Relaxed point defects in Ba3SiGe2Li2Cu2MgS12 (P1)

Each is one defect in a periodic cell, named by the atoms that it adds and removes. Nearby atoms may have rearranged, and its site needn't be the most stable one. Unless it was free, the lattice is the bulk crystal's, which may come from another functional.

P in place of one S atom (Ba9Cu6Ge6Li6Mg3PS35Si3, charge +1), loosely relaxed in r2SCAN:
69
Lattice="9.3611 5.4942 0.0197 -9.4317 5.4178 -0.0648 -3.1787 5.4257 15.716" pbc="T T T"
Ba -1.867 7.794 -0.012
Ba 4.39 7.807 0.003
S -4.986 8.103 0.94
S -1.774 2.65 1.007
S 1.282 8.137 0.957
Li -5.538 5.807 1.435
Li 0.706 5.846 1.478
Li 6.957 5.855 1.505
Ge -2.323 3.875 2.743
S -7.762 5.939 2.679
S -1.532 5.964 2.688
S 4.739 5.983 2.735
Ge 0.777 9.335 2.72
Ge 3.943 3.892 2.762
S -4.539 4.014 2.821
S -1.437 9.498 2.812
S 1.724 4.075 2.878
Cu 0.534 2.249 3.545
Cu -2.382 7.689 3.933
Cu 3.871 7.709 3.976
S -1.417 2.803 4.538
S -4.577 8.223 4.463
S 1.683 8.284 4.496
Ba -5.947 5.42 5.227
Ba 0.248 5.483 5.24
Ba -2.892 10.88 5.209
S -1.499 8.02 6.196
S 4.792 8.041 6.219
Cu -5.44 8.553 6.562
Cu 0.744 8.555 6.614
Cu -2.353 3.133 6.676
P -7.638 8.446 6.842
S -4.432 6.766 7.79
S 1.834 6.804 7.778
S -1.392 12.222 7.835
Si 0.711 12.242 7.765
Si -2.295 6.982 7.883
Si 3.988 7.008 7.904
S 1.579 10.322 7.924
S -4.645 10.41 7.944
S -1.545 4.943 7.97
Mg 0.67 5.095 9.114
S -7.818 8.225 9.124
Mg -2.416 10.386 9.16
Mg 3.876 10.464 9.17
S -1.825 8.066 9.617
S 4.395 8.127 9.633
Ba -4.961 8.492 10.776
Ba 1.245 8.469 10.782
Ba -2.012 13.984 10.751
S -3.145 11.083 11.348
S 0.034 5.561 11.378
S 3.084 11.13 11.352
S -6.838 9.054 13.144
S -3.804 14.554 13.137
S -0.584 9.125 13.153
Ge -8.079 10.856 13.159
Ge -1.824 10.932 13.178
Ge 4.391 10.947 13.215
S -6.847 12.663 13.201
S -0.58 12.736 13.179
S -3.684 7.222 13.253
Li -4.847 9.066 14.422
Li 1.405 9.077 14.423
Li -1.772 14.545 14.377
S -9.447 10.644 14.903
S -3.173 10.69 14.935
S 3.041 10.71 14.964
Ba -1.839 7.786 15.698

P in place of one S atom (Ba9Cu6Ge6Li6Mg3PS35Si3, atomic moments summing to 0.7 μB), loosely relaxed in r2SCAN:
69
Lattice="9.3611 5.4942 0.0197 -9.4317 5.4178 -0.0648 -3.1787 5.4257 15.716" pbc="T T T"
Ba 1.318 2.366 -0.004
Ba -1.86 7.8 -0.034
Ba 4.405 7.829 0.003
S -4.966 8.117 0.945
S -1.801 2.668 0.973
S 1.284 8.155 0.958
Li -5.564 5.826 1.434
Li 0.712 5.859 1.466
Li 6.96 5.873 1.501
Ge -2.311 3.88 2.73
S -7.813 5.964 2.657
S -1.533 5.982 2.688
S 4.737 6.003 2.729
Ge 0.767 9.363 2.716
Ge 3.931 3.915 2.758
S -4.534 4.035 2.805
S 1.714 4.044 2.813
S -1.455 9.499 2.796
Cu -2.408 7.701 3.949
Cu 3.864 7.734 3.968
Cu -8.584 7.659 4.097
S -1.405 2.823 4.514
S -4.596 8.285 4.49
S 1.666 8.299 4.495
Ba -5.975 5.415 5.21
Ba 0.292 5.487 5.221
Ba -2.855 10.91 5.211
P -7.704 8.04 6.134
S -1.486 8.031 6.194
S 4.79 8.044 6.209
Cu -5.573 8.649 6.617
Cu -2.336 3.139 6.664
Cu 0.772 8.609 6.656
S -4.454 6.781 7.764
S 1.832 6.78 7.79
S -1.362 12.226 7.779
S -1.514 4.96 7.946
Si -8.559 6.955 7.852
Si -2.296 6.993 7.873
Si 3.977 7.023 7.895
S -4.66 10.412 7.935
S 1.581 10.399 7.965
Mg 0.799 4.916 9.107
Mg -2.398 10.424 9.133
Mg 3.839 10.458 9.139
S -8.151 8.014 9.632
S -1.875 8.086 9.614
S 4.405 8.128 9.625
Ba -5.056 8.478 10.733
Ba 1.216 8.482 10.742
Ba -1.946 13.956 10.711
S 0.065 5.602 11.338
S -3.141 11.067 11.347
S 3.124 11.083 11.37
Ge -8.082 10.893 13.132
S -3.747 14.56 13.132
S -3.679 7.252 13.217
S -6.836 9.09 13.156
S -0.576 9.121 13.157
Ge -1.827 10.921 13.181
Ge 4.439 10.944 13.204
S -6.844 12.698 13.18
S -0.59 12.727 13.218
Li -4.84 9.074 14.396
Li 1.418 9.102 14.41
Li -1.751 14.552 14.38
S -9.447 10.673 14.883
S -3.185 10.692 14.935
S 3.08 10.717 14.959
